Relaxed crystal structures

LiCa2CoN2 (Pmmm), relaxed in r2SCAN:
{"group": "Pmmm", "cell": {"a": 3.514, "b": 3.897, "c": 6.709}, "sites": [["Ca", "2q", 0, 0, 0.2533], ["Co", "1f", 0.5, 0.5, 0], ["Li", "1h", 0.5, 0.5, 0.5], ["N", "1e", 0, 0.5, 0], ["N", "1d", 0.5, 0, 0.5]]}

LiCa2RhN2 (Pmmm), relaxed in r2SCAN:
{"group": "Pmmm", "cell": {"a": 3.672, "b": 3.919, "c": 6.757}, "sites": [["Ca", "2q", 0, 0, 0.2568], ["Rh", "1f", 0.5, 0.5, 0], ["Li", "1h", 0.5, 0.5, 0.5], ["N", "1e", 0, 0.5, 0], ["N", "1d", 0.5, 0, 0.5]]}

CaCoN (P4/mmm), relaxed in r2SCAN:
{"group": "P4/mmm", "cell": {"a": 3.574, "c": 3.527}, "sites": [["Ca", "1c", 0.5, 0.5, 0], ["Co", "1b", 0, 0, 0.5], ["N", "1a", 0, 0, 0]]}

Li2CaCo2N2 (Cmmm), relaxed in r2SCAN:
{"group": "Cmmm", "cell": {"a": 3.631, "b": 13.739, "c": 3.523}, "sites": [["Ca", "2a", 0, 0, 0], ["Li", "4i", 0, 0.2036, 0], ["N", "4i", 0, 0.3643, 0], ["Co", "4j", 0, 0.3661, 0.5]]}
